Relaxed structures from a DFT study of the fcc Rh(111) / 7 atomic planes of bcc Ta(110) / fcc Rh(111) junction

They can include metastable forms and reference structures, such as a clean host or a free molecule. Learned potentials proposed many of the starting structures, and made any amorphous part.

The stack (Rh110Ta63), relaxed in r2SCAN under constraints:
173
Lattice="4.6611 0 0 -2.3306 14.8112 0 0 0 50" pbc="T T F"
Rh 3.109 0 6.5
Rh 0.778 1.346 6.5
Rh 3.109 2.693 6.5
Rh 0.778 4.039 6.5
Rh 3.109 5.386 6.5
Rh 0.778 6.732 6.5
Rh 3.109 8.079 6.5
Rh 0.778 9.425 6.5
Rh -1.552 10.772 6.5
Rh 0.778 12.118 6.5
Rh -1.552 13.465 6.5
Rh 1.555 0 8.692
Rh 3.885 1.346 8.692
Rh 1.555 2.693 8.692
Rh 3.885 4.039 8.692
Rh 1.555 5.386 8.692
Rh -0.776 6.732 8.692
Rh 1.555 8.079 8.692
Rh -0.776 9.425 8.692
Rh 1.555 10.772 8.692
Rh -0.776 12.118 8.692
Rh 1.555 13.465 8.692
Rh 2.333 1.343 10.843
Rh -0.001 8.082 10.845
Rh 2.338 9.433 10.845
Rh -2.32 14.804 10.845
Rh -0.007 2.694 10.85
Rh 2.319 4.042 10.859
Rh -0.012 5.386 10.86
Rh 2.322 6.732 10.853
Rh 0.014 10.779 10.852
Rh 2.347 12.12 10.858
Rh 0.016 13.46 10.854
Rh 3.129 0.008 13.029
Rh 0.772 1.36 13.026
Rh 3.081 2.709 13.041
Rh 0.748 6.722 13.048
Rh 3.095 8.069 13.029
Rh 0.792 9.421 13.025
Rh -1.517 10.773 13.045
Rh 0.745 4.048 13.064
Rh 3.076 5.384 13.069
Rh 0.824 12.121 13.067
Rh -1.513 13.468 13.053
Rh 3.856 1.321 15.224
Rh 1.502 8.111 15.238
Rh -0.747 9.463 15.234
Rh 1.455 2.666 15.298
Rh -0.888 6.766 15.322
Rh 1.637 10.788 15.329
Rh -0.728 14.783 15.255
Rh 3.752 4.026 15.362
Rh 1.418 5.399 15.37
Rh -0.679 12.122 15.385
Rh 1.644 13.462 15.354
Ta 0.358 0.571 17.494
Ta 2.79 2.23 17.502
Ta 0.524 3.868 17.534
Ta 2.863 5.486 17.539
Ta 0.484 7.116 17.512
Ta 2.72 8.773 17.489
Ta 0.293 10.434 17.525
Ta 0.274 13.724 17.538
Ta 2.581 12.081 17.557
Ta 2.715 0.569 19.856
Ta 0.404 2.207 19.858
Ta 2.752 3.849 19.873
Ta 0.423 5.498 19.876
Ta 2.739 7.144 19.861
Ta 0.388 8.782 19.854
Ta 2.7 10.423 19.86
Ta 0.359 12.077 19.868
Ta -1.964 13.735 19.864
Ta 0.395 0.558 22.189
Ta 2.716 2.2 22.192
Ta 0.378 3.848 22.195
Ta 2.706 5.5 22.195
Ta 0.379 7.148 22.191
Ta 2.719 8.789 22.189
Ta 0.398 10.431 22.191
Ta 2.735 12.078 22.191
Ta 0.403 13.727 22.19
Ta 2.716 0.558 24.549
Ta 0.384 2.204 24.55
Ta 2.715 3.85 24.55
Ta 0.39 5.496 24.55
Ta 2.726 7.142 24.55
Ta 0.399 8.788 24.549
Ta 2.729 10.434 24.55
Ta 0.396 12.08 24.55
Ta -1.941 13.724 24.549
Ta 0.381 0.561 26.908
Ta 2.72 2.205 26.909
Ta 0.399 3.846 26.909
Ta 2.737 5.49 26.906
Ta 0.407 7.141 26.904
Ta 2.732 8.792 26.905
Ta 0.392 10.436 26.909
Ta 2.714 12.077 26.909
Ta 0.378 13.723 26.908
Ta 2.75 0.567 29.234
Ta 0.404 2.213 29.243
Ta 2.715 3.851 29.243
Ta 0.365 5.493 29.229
Ta 2.689 7.142 29.222
Ta 0.369 8.788 29.234
Ta 2.719 10.427 29.243
Ta 0.408 12.067 29.239
Ta -1.909 13.719 29.231
Ta 0.528 13.724 31.544
Ta 0.517 0.554 31.552
Ta 2.774 2.21 31.598
Ta 0.34 3.871 31.603
Ta 2.597 5.517 31.57
Ta 0.246 7.136 31.558
Ta 2.615 8.762 31.579
Ta 0.373 10.414 31.608
Ta -1.857 12.075 31.583
Rh 3.794 0.361 33.729
Rh -0.645 5.727 33.745
Rh 1.695 7.1 33.725
Rh -0.87 13.828 33.716
Rh 1.496 1.682 33.822
Rh 1.644 4.372 33.818
Rh -0.654 8.469 33.762
Rh 1.624 9.816 33.846
Rh 1.482 12.5 33.79
Rh 3.899 3.025 33.877
Rh -0.787 11.167 33.873
Rh 2.29 0.364 36.039
Rh 2.365 5.758 36.037
Rh 0.034 7.095 36.027
Rh 2.364 8.431 36.045
Rh 2.287 13.828 36.032
Rh -0.023 1.714 36.065
Rh 2.333 3.066 36.073
Rh 0.026 4.417 36.059
Rh 0.02 9.776 36.065
Rh 2.325 11.127 36.073
Rh -0.029 12.479 36.057
Rh 0.763 0.361 38.241
Rh 3.098 1.704 38.249
Rh 3.115 4.405 38.248
Rh 0.791 5.753 38.239
Rh 3.123 7.097 38.236
Rh 0.789 8.443 38.242
Rh -1.565 12.491 38.247
Rh 0.762 13.833 38.239
Rh 0.776 3.054 38.253
Rh 3.113 9.792 38.251
Rh 0.772 11.144 38.254
Rh 3.885 0.366 40.404
Rh 1.555 1.713 40.404
Rh 3.885 3.059 40.404
Rh 1.555 4.406 40.404
Rh -0.776 5.752 40.404
Rh 1.555 7.098 40.404
Rh -0.776 8.445 40.404
Rh 1.555 9.791 40.404
Rh -0.776 11.138 40.404
Rh 1.555 12.484 40.404
Rh -0.776 13.831 40.404
Rh 2.331 0.366 42.596
Rh 0.001 1.713 42.596
Rh 2.331 3.059 42.596
Rh 0.001 4.406 42.596
Rh 2.331 5.752 42.596
Rh 0.001 7.098 42.596
Rh 2.331 8.445 42.596
Rh 0.001 9.791 42.596
Rh 2.331 11.138 42.596
Rh 0.001 12.484 42.596
Rh 2.331 13.831 42.596

The stack (Rh110Ta63), relaxed in r2SCAN under constraints:
173
Lattice="4.6611 0 0 -2.3306 14.8112 0 0 0 50" pbc="T T F"
Rh 3.109 0 6.5
Rh 0.778 1.346 6.5
Rh 3.109 2.693 6.5
Rh 0.778 4.039 6.5
Rh 3.109 5.386 6.5
Rh 0.778 6.732 6.5
Rh 3.109 8.079 6.5
Rh 0.778 9.425 6.5
Rh -1.552 10.772 6.5
Rh 0.778 12.118 6.5
Rh -1.552 13.465 6.5
Rh 1.555 0 8.692
Rh 3.885 1.346 8.692
Rh 1.555 2.693 8.692
Rh 3.885 4.039 8.692
Rh 1.555 5.386 8.692
Rh -0.776 6.732 8.692
Rh 1.555 8.079 8.692
Rh -0.776 9.425 8.692
Rh 1.555 10.772 8.692
Rh -0.776 12.118 8.692
Rh 1.555 13.465 8.692
Rh 0.001 2.697 10.844
Rh 2.34 4.048 10.846
Rh 2.339 9.419 10.844
Rh -0.001 10.77 10.844
Rh 4.649 0 10.859
Rh 2.323 1.347 10.851
Rh 0.015 5.392 10.854
Rh 2.347 6.732 10.858
Rh 0.015 8.073 10.852
Rh 2.322 12.12 10.852
Rh -0.013 13.467 10.859
Rh 0.749 1.335 13.042
Rh 3.101 2.685 13.026
Rh 0.797 4.037 13.028
Rh 3.144 8.083 13.047
Rh 0.792 9.435 13.026
Rh -1.566 10.787 13.028
Rh 0.747 12.134 13.046
Rh 3.147 5.388 13.052
Rh 0.824 6.735 13.067
Rh -1.586 13.471 13.067
Rh 0.745 14.807 13.064
Rh 1.522 2.725 15.225
Rh -0.747 9.396 15.237
Rh 1.504 10.748 15.235
Rh 3.783 1.38 15.3
Rh 3.93 4.074 15.254
Rh 1.636 8.071 15.333
Rh -0.889 12.093 15.317
Rh 1.419 0.019 15.361
Rh 1.642 5.395 15.352
Rh -0.68 6.735 15.385
Rh 1.416 13.458 15.367
Ta 2.849 0.172 17.533
Ta 0.457 1.81 17.502
Ta 2.688 3.469 17.493
Ta 0.273 5.127 17.537
Ta 0.285 8.413 17.528
Ta 2.709 10.073 17.489
Ta 0.474 11.731 17.51
Ta -1.806 13.364 17.537
Ta 2.578 6.769 17.558
Ta 0.416 0.19 19.872
Ta 2.728 1.833 19.858
Ta 0.376 3.47 19.856
Ta 2.688 5.114 19.864
Ta 0.351 6.771 19.869
Ta 2.693 8.426 19.861
Ta 0.382 10.068 19.853
Ta 2.734 11.706 19.859
Ta 0.418 13.352 19.873
Ta 2.703 0.19 22.194
Ta 0.377 1.838 22.192
Ta 2.714 3.479 22.19
Ta 0.39 5.122 22.19
Ta 2.724 6.77 22.191
Ta 0.391 8.418 22.191
Ta 2.715 10.06 22.189
Ta 0.378 11.702 22.19
Ta -1.958 13.35 22.192
Ta 0.369 0.186 24.549
Ta 2.711 1.833 24.55
Ta 0.393 3.48 24.55
Ta 2.731 5.125 24.549
Ta 0.4 6.769 24.55
Ta 2.722 8.414 24.55
Ta 0.38 10.061 24.549
Ta 2.699 11.707 24.549
Ta 0.364 13.352 24.549
Ta 2.709 0.191 26.907
Ta 0.386 1.833 26.908
Ta 2.723 3.476 26.907
Ta 0.395 5.125 26.908
Ta 2.721 6.773 26.909
Ta 0.384 8.415 26.91
Ta 2.708 10.057 26.907
Ta 0.373 11.704 26.903
Ta -1.957 13.355 26.904
Ta 0.403 0.186 29.238
Ta 2.714 1.823 29.243
Ta 0.364 3.464 29.235
Ta 2.683 5.122 29.229
Ta 0.361 6.782 29.235
Ta 2.709 8.426 29.244
Ta 0.398 10.063 29.241
Ta 2.746 11.706 29.226
Ta 0.417 13.354 29.224
Ta 0.248 5.123 31.534
Ta 2.804 0.16 31.592
Ta 0.378 1.816 31.612
Ta 2.615 3.477 31.567
Ta 2.608 6.768 31.56
Ta 0.368 8.429 31.61
Ta 2.797 10.088 31.596
Ta 0.523 11.723 31.564
Ta -1.805 13.339 31.562
Rh 3.97 3.805 33.746
Rh 1.651 5.14 33.694
Rh -0.688 6.478 33.735
Rh -0.926 11.855 33.722
Rh 1.403 13.233 33.719
Rh 1.595 7.796 33.848
Rh 1.438 10.49 33.782
Rh -0.898 14.601 33.774
Rh 3.831 1.132 33.865
Rh 1.587 2.484 33.857
Rh -0.82 9.149 33.871
Rh 3.16 5.139 36.027
Rh 0.821 6.483 36.048
Rh 0.736 11.874 36.031
Rh -1.595 13.214 36.029
Rh 0.767 1.089 36.077
Rh 3.129 2.445 36.078
Rh 0.819 3.794 36.052
Rh 3.132 7.831 36.076
Rh 0.771 9.186 36.079
Rh -1.588 10.537 36.06
Rh 0.741 14.551 36.056
Rh 3.895 3.795 38.24
Rh 1.568 5.14 38.235
Rh -0.765 6.485 38.239
Rh 1.554 10.533 38.249
Rh -0.774 11.876 38.241
Rh 1.556 13.217 38.24
Rh -0.776 14.559 38.248
Rh 3.886 1.095 38.257
Rh 1.559 2.446 38.253
Rh 1.56 7.834 38.252
Rh -0.776 9.185 38.257
Rh 2.33 1.102 40.405
Rh 0 2.449 40.405
Rh 2.33 3.795 40.405
Rh 0 5.142 40.405
Rh 2.33 6.488 40.405
Rh 0 7.835 40.405
Rh 2.33 9.181 40.405
Rh 0 10.528 40.405
Rh 2.33 11.874 40.405
Rh 0 13.221 40.405
Rh 2.33 14.567 40.405
Rh 0.776 1.102 42.598
Rh 3.107 2.449 42.598
Rh 0.776 3.795 42.598
Rh 3.107 5.142 42.598
Rh 0.776 6.488 42.598
Rh 3.107 7.835 42.598
Rh 0.776 9.181 42.598
Rh -1.554 10.528 42.598
Rh 0.776 11.874 42.598
Rh -1.554 13.221 42.598
Rh 0.776 14.567 42.598

The stack (Rh108Ta63), relaxed in r2SCAN under constraints:
171
Lattice="4.6611 0 0 -2.3306 14.8112 0 0 0 50" pbc="T T F"
Rh 3.109 0 6.5
Rh 0.778 1.346 6.5
Rh 3.109 2.693 6.5
Rh 0.778 4.039 6.5
Rh 3.109 5.386 6.5
Rh 0.778 6.732 6.5
Rh 3.109 8.079 6.5
Rh 0.778 9.425 6.5
Rh -1.552 10.772 6.5
Rh 0.778 12.118 6.5
Rh -1.552 13.465 6.5
Rh 1.555 0 8.692
Rh 3.885 1.346 8.692
Rh 1.555 2.693 8.692
Rh 3.885 4.039 8.692
Rh 1.555 5.386 8.692
Rh -0.776 6.732 8.692
Rh 1.555 8.079 8.692
Rh -0.776 9.425 8.692
Rh 1.555 10.772 8.692
Rh -0.776 12.118 8.692
Rh 1.555 13.465 8.692
Rh 2.328 1.353 10.846
Rh -0.009 2.701 10.848
Rh -0.008 8.074 10.846
Rh 2.329 9.421 10.845
Rh 0.004 0.004 10.851
Rh 2.319 4.045 10.852
Rh -0.011 5.387 10.853
Rh 2.319 6.73 10.851
Rh 0.005 10.769 10.85
Rh 2.338 12.118 10.859
Rh 0.008 13.467 10.859
Rh 3.133 0 13.047
Rh 0.771 1.341 13.028
Rh 3.064 2.686 13.033
Rh 3.069 8.096 13.032
Rh 0.776 9.441 13.03
Rh -1.525 10.781 13.05
Rh 0.704 4.033 13.053
Rh 3.025 5.393 13.06
Rh 0.707 6.75 13.051
Rh 0.821 12.123 13.068
Rh -1.511 13.471 13.067
Rh 1.852 0.429 15.288
Rh 4.289 2.129 15.287
Rh 2.036 3.798 15.282
Rh -0.276 5.406 15.281
Rh 2.03 7.017 15.283
Rh -0.386 8.694 15.289
Rh 1.841 10.387 15.289
Rh -0.539 12.013 15.29
Rh 1.793 13.6 15.289
Ta 4.223 0.464 17.267
Ta 1.954 2.117 17.253
Ta -0.326 3.767 17.285
Ta 2.02 5.407 17.303
Ta -0.33 7.049 17.283
Ta 1.948 8.699 17.255
Ta -0.443 10.35 17.276
Ta 1.853 11.993 17.313
Ta -0.476 13.63 17.308
Ta 1.925 0.476 19.609
Ta 4.274 2.116 19.604
Ta 1.961 3.758 19.608
Ta -0.362 5.407 19.614
Ta 1.963 7.055 19.609
Ta -0.384 8.697 19.607
Ta 1.927 10.337 19.613
Ta -0.416 11.986 19.622
Ta 1.913 13.64 19.62
Ta 4.266 0.473 21.955
Ta 1.94 2.116 21.953
Ta -0.385 3.76 21.953
Ta 1.949 5.407 21.955
Ta -0.381 7.054 21.955
Ta 1.946 8.698 21.955
Ta -0.39 10.341 21.957
Ta 1.936 11.988 21.958
Ta -0.396 13.638 21.957
Ta 1.95 0.471 24.302
Ta 4.284 2.117 24.302
Ta 1.951 3.762 24.302
Ta -0.385 5.407 24.303
Ta 1.939 7.053 24.304
Ta -0.397 8.698 24.303
Ta 1.933 10.344 24.304
Ta -0.393 11.99 24.304
Ta 1.944 13.636 24.303
Ta 4.287 0.465 26.664
Ta 1.959 2.116 26.662
Ta -0.376 3.767 26.665
Ta 1.946 5.411 26.669
Ta -0.394 7.052 26.669
Ta 1.931 8.697 26.668
Ta -0.399 10.346 26.668
Ta 1.939 11.992 26.669
Ta -0.382 13.632 26.668
Ta 1.918 0.468 28.988
Ta 4.24 2.116 28.979
Ta 1.919 3.763 28.99
Ta -0.392 5.404 29.002
Ta 1.958 7.043 28.999
Ta -0.358 8.693 28.991
Ta 1.971 10.353 28.991
Ta -0.375 12.001 28.999
Ta 1.937 13.639 29.001
Ta 4.156 0.494 31.332
Ta 1.799 2.115 31.316
Ta -0.5 3.739 31.334
Ta -0.318 7.05 31.347
Ta 2.074 8.702 31.306
Ta -0.259 10.343 31.308
Ta 1.912 5.388 31.365
Ta 2.005 11.996 31.351
Ta -0.427 13.657 31.363
Rh 0.903 0.736 33.511
Rh 3.246 2.107 33.483
Rh 0.901 3.478 33.514
Rh 0.682 8.84 33.481
Rh 3.014 10.183 33.484
Rh 3.183 4.827 33.594
Rh 0.774 6.177 33.634
Rh 3.039 7.514 33.562
Rh 0.711 11.507 33.57
Rh -1.551 12.846 33.635
Rh 0.857 14.195 33.587
Rh 3.915 0.77 35.799
Rh 1.585 2.107 35.786
Rh 3.915 3.443 35.801
Rh 1.574 4.786 35.822
Rh -0.783 6.137 35.832
Rh 1.524 7.489 35.819
Rh -0.822 8.838 35.794
Rh 1.509 10.185 35.795
Rh -0.806 11.535 35.822
Rh 1.55 12.888 35.832
Rh -0.755 14.239 35.82
Rh 2.341 0.763 37.999
Rh 0.012 2.108 37.995
Rh 2.341 3.453 38
Rh 0.003 4.802 38.009
Rh 2.324 6.154 38.013
Rh -0.014 7.502 38.007
Rh 2.313 8.844 37.999
Rh -0.017 10.184 37.999
Rh 2.318 11.526 38.007
Rh -0.005 12.875 38.012
Rh 2.335 14.226 38.008
Rh 0.775 0.763 40.163
Rh 3.105 2.109 40.163
Rh 0.775 3.456 40.163
Rh 3.105 4.802 40.163
Rh 0.775 6.149 40.163
Rh 3.105 7.495 40.163
Rh 0.775 8.842 40.163
Rh -1.556 10.188 40.163
Rh 0.775 11.535 40.163
Rh -1.556 12.881 40.163
Rh 0.775 14.227 40.163
Rh 3.882 0.763 42.355
Rh 1.551 2.109 42.355
Rh 3.882 3.456 42.355
Rh 1.551 4.802 42.355
Rh -0.779 6.149 42.355
Rh 1.551 7.495 42.355
Rh -0.779 8.842 42.355
Rh 1.551 10.188 42.355
Rh -0.779 11.535 42.355
Rh 1.551 12.881 42.355
Rh -0.779 14.227 42.355

One of the parted halves (Rh55Ta63), relaxed in r2SCAN with the first 22 atoms held:
118
Lattice="4.6611 0 0 -2.3306 14.8112 0 0 0 50" pbc="T T F"
Rh 3.109 0 6.5
Rh 0.778 1.346 6.5
Rh 3.109 2.693 6.5
Rh 0.778 4.039 6.5
Rh 3.109 5.386 6.5
Rh 0.778 6.732 6.5
Rh 3.109 8.079 6.5
Rh 0.778 9.425 6.5
Rh -1.552 10.772 6.5
Rh 0.778 12.118 6.5
Rh -1.552 13.465 6.5
Rh 1.555 0 8.692
Rh 3.885 1.346 8.692
Rh 1.555 2.693 8.692
Rh 3.885 4.039 8.692
Rh 1.555 5.386 8.692
Rh -0.776 6.732 8.692
Rh 1.555 8.079 8.692
Rh -0.776 9.425 8.692
Rh 1.555 10.772 8.692
Rh -0.776 12.118 8.692
Rh 1.555 13.465 8.692
Rh 2.332 1.344 10.843
Rh -0.007 2.694 10.85
Rh -0.001 8.082 10.844
Rh 2.339 9.433 10.844
Rh -2.32 14.804 10.845
Rh 2.318 4.041 10.858
Rh -0.013 5.386 10.859
Rh 2.322 6.732 10.852
Rh 0.014 10.779 10.852
Rh 2.347 12.12 10.858
Rh 0.015 13.459 10.853
Rh 3.126 0.008 13.028
Rh 0.769 1.36 13.026
Rh 3.079 2.709 13.041
Rh 0.747 6.722 13.045
Rh 3.096 8.07 13.028
Rh 0.793 9.422 13.025
Rh -1.517 10.774 13.047
Rh 0.744 4.047 13.063
Rh 3.075 5.384 13.065
Rh 0.823 12.121 13.067
Rh -1.515 13.468 13.051
Rh 3.849 1.322 15.225
Rh 1.507 8.11 15.233
Rh -0.743 9.461 15.24
Rh 1.45 2.666 15.301
Rh -0.888 6.765 15.313
Rh 1.637 10.785 15.336
Rh 1.641 13.462 15.349
Rh -0.734 14.783 15.251
Rh 3.749 4.028 15.361
Rh 1.416 5.4 15.365
Rh -0.681 12.121 15.386
Ta 0.357 0.589 17.492
Ta 2.786 2.248 17.503
Ta 0.516 3.886 17.532
Ta 2.851 5.505 17.535
Ta 0.468 7.14 17.507
Ta 2.704 8.797 17.489
Ta 0.282 10.457 17.529
Ta 0.272 13.742 17.536
Ta 2.576 12.101 17.558
Ta 2.707 0.588 19.854
Ta 0.395 2.226 19.857
Ta 2.741 3.87 19.871
Ta 0.411 5.519 19.872
Ta 2.726 7.164 19.858
Ta 0.377 8.802 19.854
Ta 2.692 10.443 19.861
Ta 0.352 12.098 19.869
Ta -1.971 13.756 19.863
Ta 0.383 0.58 22.19
Ta 2.703 2.221 22.191
Ta 0.365 3.869 22.195
Ta 2.694 5.521 22.195
Ta 0.369 7.168 22.193
Ta 2.71 8.809 22.191
Ta 0.39 10.451 22.193
Ta 2.726 12.098 22.193
Ta 0.392 13.747 22.192
Ta 2.71 0.58 24.551
Ta 0.375 2.226 24.552
Ta 2.702 3.871 24.552
Ta 0.372 5.516 24.553
Ta 2.707 7.161 24.554
Ta 0.381 8.808 24.553
Ta 2.716 10.455 24.553
Ta 0.387 12.1 24.553
Ta -1.946 13.745 24.552
Ta 0.377 0.581 26.902
Ta 2.711 2.226 26.904
Ta 0.385 3.87 26.905
Ta 2.716 5.514 26.904
Ta 0.384 7.161 26.902
Ta 2.711 8.808 26.902
Ta 0.377 10.454 26.902
Ta 2.704 12.101 26.903
Ta 0.374 13.747 26.903
Ta 2.711 0.579 29.249
Ta 0.38 2.225 29.25
Ta 0.38 5.517 29.249
Ta 2.71 7.163 29.247
Ta 0.38 8.808 29.247
Ta 2.71 10.454 29.246
Ta 0.38 12.1 29.247
Ta -1.95 13.745 29.249
Ta 2.71 3.871 29.251
Ta 0.38 0.58 31.494
Ta 2.71 2.223 31.495
Ta 0.377 3.87 31.494
Ta 2.707 5.519 31.493
Ta 0.378 7.163 31.494
Ta 2.709 8.809 31.493
Ta 0.38 10.455 31.493
Ta 2.71 12.098 31.493
Ta 0.382 13.745 31.494

One of the parted halves (Rh55), relaxed in r2SCAN with the first 22 atoms held:
55
Lattice="4.6611 0 0 -2.3306 14.8112 0 0 0 50" pbc="T T F"
Rh 3.885 0.366 40.404
Rh 1.555 1.713 40.404
Rh 3.885 3.059 40.404
Rh 1.555 4.406 40.404
Rh -0.776 5.752 40.404
Rh 1.555 7.098 40.404
Rh -0.776 8.445 40.404
Rh 1.555 9.791 40.404
Rh -0.776 11.138 40.404
Rh 1.555 12.484 40.404
Rh -0.776 13.831 40.404
Rh 2.331 0.366 42.596
Rh 0.001 1.713 42.596
Rh 2.331 3.059 42.596
Rh 0.001 4.406 42.596
Rh 2.331 5.752 42.596
Rh 0.001 7.098 42.596
Rh 2.331 8.445 42.596
Rh 0.001 9.791 42.596
Rh 2.331 11.138 42.596
Rh 0.001 12.484 42.596
Rh 2.331 13.831 42.596
Rh 3.89 0.36 33.888
Rh 1.559 1.707 33.888
Rh 3.89 3.053 33.888
Rh 1.559 4.4 33.888
Rh -0.772 5.746 33.888
Rh 1.559 7.093 33.888
Rh -0.772 8.439 33.888
Rh 1.559 9.786 33.888
Rh -0.772 11.132 33.888
Rh 1.559 12.479 33.888
Rh -0.772 13.825 33.888
Rh 2.334 0.362 36.037
Rh 0.004 1.709 36.037
Rh 2.334 3.055 36.037
Rh 0.004 4.402 36.037
Rh 2.334 5.748 36.037
Rh 0.004 7.095 36.037
Rh 2.334 8.441 36.037
Rh 0.004 9.787 36.037
Rh 2.334 11.134 36.037
Rh 0.004 12.481 36.037
Rh 2.334 13.827 36.037
Rh 0.779 0.365 38.224
Rh 3.109 1.711 38.224
Rh 0.778 3.058 38.224
Rh 3.109 4.404 38.224
Rh 0.779 5.75 38.224
Rh 3.109 7.097 38.224
Rh 0.778 8.443 38.224
Rh 3.109 9.79 38.224
Rh 0.778 11.136 38.224
Rh -1.552 12.483 38.224
Rh 0.779 13.829 38.224
